Relaxed surfaces of TlHfAsO5 (P41)

Miller indices refer to the conventional cell with roughly a = 6.9 Å, c = 11.2 Å. A slab's termination, or an adsorbate's site, needn't be the most stable one. Unless it was free, the lattice is the bulk crystal's, which may come from another functional.

A (101) slab (8 As, 8 Hf, 40 O and 8 Tl atoms), relaxed in r2SCAN with the first 26 atoms held:
64
Lattice="6.9033 0 0 0 13.248 0 0 0 26.9918" pbc="T T F"
Hf 0.059 2.728 11.443
Hf 1.675 6.045 11.435
O 2.042 9.749 11.393
Hf 6.844 9.3 11.529
As 5.816 12.67 11.542
O 2.109 2.371 11.626
O 4.861 2.812 11.905
O 0.312 7.406 11.965
O 6.778 0.693 12.107
As 3.421 9.042 12.06
O 3.197 7.38 12.237
O 4.878 12.17 12.852
Tl 5.074 5.696 13.136
O 2.026 5.216 13.392
O 6.587 9.816 13.443
Tl 1.829 12.162 13.396
O 0.071 3.264 13.553
O 3.601 9.717 13.6
As 1.088 4.28 14.435
Hf 5.228 10.808 14.483
Tl 5.329 1.46 14.651
Tl 1.574 7.976 14.827
O 0.126 5.363 15.307
O 3.706 12.131 15.304
O 2.017 3.336 15.469
O 6.592 11.902 15.452
Tl 0.611 2.123 6.784
O 5.455 1.107 7.104
O 0.154 7.196 7.41
O 2.435 8.885 7.97
As 1.142 7.937 8.495
Tl 4.71 7.388 8.576
Hf 5.059 1.344 8.908
Tl 2.031 11.055 8.96
O 3.607 2.647 9.385
O 0.168 9.013 9.449
O 6.67 2.166 9.536
O 1.848 6.803 9.583
O 4.824 13.069 10.222
As 3.458 3.172 11.006
O 3.372 4.836 10.973
O 6.841 11.445 11.03
O 0.341 4.619 11.107
O 4.779 9.288 11.099
O 5.099 9.495 15.977
O 3.229 1.085 16.834
As 3.482 12.655 16.904
O 6.677 7.638 17.138
Hf 1.661 2.456 17.281
Hf 6.789 5.621 17.319
Hf 0.058 12.132 17.327
As 5.651 8.987 17.536
O 2.13 11.87 17.501
O 0.469 0.877 17.576
O 4.765 5.404 17.582
O 0.147 3.665 17.741
O 1.928 5.804 17.67
O 4.916 12.471 17.772
O 6.746 10.243 17.97
O 3.047 3.435 18.34
As 3.309 5.187 18.517
O 4.476 8.612 18.57
Tl 5.315 2.173 19.044
O 3.483 5.546 20.074

A (110) slab (12 As, 12 Hf, 60 O and 12 Tl atoms), relaxed in r2SCAN with the first 42 atoms held:
96
Lattice="9.7628 0 0 0 11.3073 0 0 0 29.651" pbc="T T F"
O 9.759 4.218 11.941
Tl 7.356 0.542 12.204
O 2.918 11.051 12.32
O 0.444 1.391 12.381
O 2.877 3.093 12.397
O 6.845 5.397 12.449
O 9.319 7.045 12.388
O 6.886 8.746 12.373
Tl 2.406 6.196 12.565
O 0.003 9.872 12.829
Hf 1.227 11.261 13.527
Hf 8.62 8.434 13.611
As 3.188 2.837 14.034
As 6.531 5.664 14.078
O 4.817 2.571 14.349
O 4.893 5.919 14.39
O 2.311 1.51 14.596
O 7.339 7.043 14.631
O 7.552 9.991 14.696
Tl 9.582 3.369 14.791
O 2.635 4.216 14.842
O 2.246 9.869 14.809
Tl 5.062 9.023 14.86
O 7.306 1.389 15.02
O 7.092 4.337 14.955
O 2.57 7.164 15.055
O 9.751 0.266 15.261
O 0.065 8.224 15.302
As 8.113 0.01 15.573
As 1.694 8.49 15.617
Hf 6.024 2.78 16.04
Hf 3.655 5.607 16.124
O 4.878 4.218 16.822
Tl 2.475 0.542 17.086
O 7.799 11.051 17.202
O 5.325 1.391 17.263
O 7.758 3.093 17.278
O 1.964 5.397 17.331
O 4.437 7.045 17.27
O 2.005 8.746 17.254
Tl 7.288 6.196 17.447
O 4.885 9.872 17.71
Tl 6.167 2.647 5.889
Tl 0.858 2.568 6.98
O 5.749 0.78 7.117
O 1.315 4.877 7.428
O 8.045 2.987 7.463
O 4.892 9.467 8.124
Hf 5.938 11.177 8.712
O 2.569 6.862 8.867
As 1.53 5.462 8.951
As 8.062 2.752 9.114
Hf 3.716 8.455 9.184
O 7.265 1.302 9.549
O 9.705 2.521 9.516
O 0.122 6.084 9.678
O 7.097 9.762 9.866
O 2.567 9.877 9.928
O 7.531 4.057 10.03
O 2.203 4.365 10.038
O 2.212 1.292 10.05
O 7.422 7.096 10.149
Tl 0.028 8.769 10.144
O 4.7 0.225 10.28
As 3.079 0.043 10.681
O 4.923 8.091 10.68
As 6.607 8.407 10.758
Hf 1.175 2.821 11.161
Hf 8.505 5.539 11.193
Hf 3.706 8.474 18.49
Hf 6.139 11.192 18.458
As 8.037 2.753 18.893
O 9.721 2.437 18.971
As 1.802 5.696 18.97
O 0.181 5.878 19.371
O 7.223 1.443 19.502
Tl 4.853 3.115 19.507
O 2.67 6.946 19.601
O 7.113 9.71 19.621
O 2.678 10.019 19.613
O 2.314 4.224 19.723
O 7.547 4.108 19.785
O 4.759 0.43 19.973
O 7.38 6.956 20.102
O 4.939 8.174 20.135
Hf 1.165 2.801 20.467
As 6.582 8.406 20.537
As 3.351 11.116 20.7
O 2.312 1.208 20.784
Hf 8.706 5.523 20.939
O 9.752 3.814 21.527
O 6.599 8.641 22.188
O 3.567 10.531 22.223
O 8.895 6.433 22.534
Tl 4.024 8.222 22.671
Tl 8.477 8.3 23.762

A (101) slab (8 As, 8 Hf, 40 O and 8 Tl atoms), relaxed in r2SCAN with the first 26 atoms held:
64
Lattice="6.9033 0 0 0 13.248 0 0 0 26.1305" pbc="T T F"
O 0.071 6.861 10.823
O 3.601 0.067 10.869
As 1.088 7.877 11.704
Hf 5.228 1.157 11.752
Tl 5.329 5.057 11.92
Tl 1.574 11.573 12.097
O 3.706 2.48 12.573
O 0.126 8.96 12.577
O 6.592 2.251 12.721
O 2.017 6.934 12.738
O 4.886 13.159 13.392
O 3.303 4.761 14.03
As 3.483 3.083 14.132
O 0.316 4.666 14.19
O 6.832 11.421 14.203
O 4.795 9.299 14.289
Hf 0.059 2.728 14.604
Hf 1.675 6.045 14.597
O 2.042 9.749 14.554
Hf 6.844 9.3 14.691
As 5.816 12.67 14.703
O 2.109 2.371 14.787
O 4.861 2.812 15.066
O 0.312 7.406 15.127
As 3.421 9.042 15.222
O 6.778 0.693 15.268
As 3.439 6.839 7.596
O 4.362 3.284 7.697
O 3.174 8.61 7.896
O 6.772 1.788 8.121
O 0.266 8.306 8.245
O 4.829 12.954 8.414
O 2.047 6.199 8.55
O 0.432 11.172 8.55
As 5.688 3 8.622
O 2.055 0.261 8.653
O 4.876 6.66 8.656
Hf 1.656 9.604 8.748
O 6.675 4.398 8.806
Hf 0.03 6.432 8.835
Hf 6.869 13.082 8.849
Tl 2.382 3.129 9.3
O 3.111 11.068 9.342
As 3.41 12.737 9.295
Tl 5.084 9.369 9.747
O 5.19 2.581 10.208
O 1.962 8.843 10.629
O 6.573 13.242 10.732
O 3.208 7.381 15.387
O 4.82 12.227 16.021
Tl 5.175 5.627 16.196
O 1.947 5.316 16.518
O 6.435 9.782 16.602
O 0.051 3.283 16.711
O 3.599 9.653 16.803
Hf 5.096 10.919 17.46
Tl 4.543 1.979 17.637
As 1.246 4.127 17.593
Tl 1.256 7.318 18.045
O 2.462 3.154 18.158
Tl 1.614 11.371 18.557
O 0.466 5.146 18.683
O 6.582 11.551 18.747
O 3.546 11.477 18.77

A (001) slab (4 As, 4 Hf, 20 O and 4 Tl atoms), relaxed in r2SCAN with the first 16 atoms held:
32
Lattice="6.9033 0 0 0 6.9033 0 0 0 27.154" pbc="T T F"
O 0.316 6.592 11.176
O 3.303 6.778 11.174
O 0.071 3.706 11.295
O 2.017 2.109 12.355
Hf 1.675 0.059 12.565
As 1.088 3.483 12.621
O 2.026 4.861 12.877
Tl 5.074 5.329 13.154
O 0.312 0.316 14.003
O 0.126 3.303 14
O 3.197 0.071 14.122
O 4.795 2.017 15.182
As 3.421 1.088 15.448
Hf 6.844 1.675 15.392
O 2.042 2.026 15.704
Tl 1.574 5.074 15.98
Tl 1.834 6.109 6.787
O 6.883 6.289 8.195
Tl 5.642 1.403 8.413
O 3.596 6.891 8.414
O 2.121 4.873 9.495
As 3.474 5.88 9.758
O 4.892 4.968 9.932
Hf 0.061 5.254 9.859
O 3.691 0.104 16.835
O 6.613 0.194 16.785
O 6.704 3.234 16.841
Hf 5.252 6.894 18.055
As 6.251 3.391 18.486
O 5.32 4.908 18.476
O 5.304 1.909 18.718
O 0.565 3.526 19.537

A (100) slab (16 As, 16 Hf, 80 O and 16 Tl atoms), relaxed in r2SCAN with the first 44 atoms held:
128
Lattice="11.3073 0 0 0 13.8067 0 0 0 28.8067" pbc="T T F"
As 8.49 3.421 12.294
As 8.49 10.324 12.294
Tl 0.542 1.829 12.78
Tl 0.542 8.733 12.78
Hf 8.434 6.844 12.881
Hf 8.434 13.747 12.881
Tl 3.369 5.329 13.035
Tl 3.369 12.233 13.035
O 8.746 2.042 13.232
O 8.224 4.795 13.223
O 0.266 4.878 13.248
O 8.746 8.946 13.232
O 8.224 11.698 13.223
O 0.266 11.781 13.248
O 5.397 2.017 13.315
O 5.397 8.921 13.315
O 9.991 6.832 14.403
O 9.991 13.736 14.403
O 7.043 0.126 14.509
O 7.043 7.029 14.509
As 0.01 5.816 14.627
As 0.01 12.719 14.627
As 5.664 1.088 14.689
As 5.664 7.991 14.689
O 1.389 6.778 14.807
O 1.389 13.681 14.807
O 4.337 0.071 14.912
O 4.337 6.974 14.912
O 11.051 4.886 16.001
O 11.051 11.789 16.001
O 5.919 2.026 16.067
O 2.571 2.109 16.092
O 3.093 4.861 16.084
O 5.919 8.929 16.067
O 2.571 9.012 16.092
O 3.093 11.764 16.084
Tl 9.023 1.574 16.28
Tl 9.023 8.477 16.28
Hf 2.78 0.059 16.434
Hf 2.78 6.963 16.434
Tl 6.196 5.074 16.535
Tl 6.196 11.977 16.535
As 2.837 3.483 17.022
As 2.837 10.386 17.022
O 0.983 11.015 6.644
O 7.018 6.975 6.905
As 0.079 5.638 7.567
As 5.7 1.1 7.711
O 1.361 6.653 7.859
O 4.296 7.062 7.866
O 1.401 13.576 7.947
O 7.043 0.027 7.959
As 5.904 7.382 7.993
As 1.046 11.937 7.953
O 4.434 13.747 8.23
Tl 5.986 11.684 8.266
O 2.68 11.612 8.97
O 10.844 5.131 9.085
O 2.606 2.144 9.166
O 3.164 4.856 9.189
O 6.335 8.474 9.171
O 2.324 8.909 9.207
O 11.186 11.638 9.16
Tl 8.858 1.017 9.284
O 5.874 2.067 9.255
Tl 6.162 4.542 9.45
Hf 2.835 0.169 9.486
Hf 2.772 6.907 9.498
Tl 9.368 8.585 9.501
As 2.851 3.499 10.133
As 2.759 10.265 10.073
O 4.316 10.23 10.69
O 4.206 7.324 10.801
O 1.424 6.53 10.881
O 1.435 13.458 10.879
O 4.128 0.32 11.016
O 1.448 3.703 11.041
O 4.201 3.323 11.13
Hf 11.23 5.241 11.156
O 7.209 10.073 11.223
Hf 0.008 12.144 11.169
Hf 5.593 1.599 11.26
O 7.144 3.214 11.293
O 9.861 3.622 11.328
Hf 5.663 8.591 11.274
O 9.887 10.46 11.326
O 1.624 10.586 11.268
O 7.092 0.335 11.509
O 9.891 6.662 11.506
O 9.881 13.446 11.528
O 7.007 7.188 11.596
O 7.384 0.36 17.739
O 1.295 6.713 17.696
O 4.287 0.239 17.786
O 1.375 13.493 17.791
O 9.655 6.454 17.926
O 4.112 7.249 17.857
O 9.374 10.927 17.907
O 4.207 3.176 17.997
O 1.502 3.749 18.044
Hf 0.017 5.27 18.013
O 1.443 10.567 17.981
Hf 5.692 1.618 18.142
O 4.145 10.215 18.068
Hf 11.188 12.13 18.093
Hf 5.567 8.574 18.322
O 7.187 3.238 18.39
O 10.007 3.621 18.549
O 7.112 7.319 18.472
O 6.833 10.247 18.566
O 10.004 13.66 18.741
As 8.359 10.559 19.199
As 8.539 3.482 19.38
Hf 8.127 0.143 19.513
Tl 0.478 1.549 19.523
Hf 8.695 6.886 19.489
O 6.174 0.769 19.905
O 8.928 9.105 19.925
Tl 0.276 9.251 19.903
O 11.193 11.277 19.947
Tl 4.48 12.612 19.916
Tl 2.941 8.06 20.047
O 11.298 5.992 20.077
O 8.08 11.961 20.142
O 8.312 4.97 20.188
O 5.001 8.456 20.201
O 8.723 2.043 20.272
O 10.668 7.218 20.378
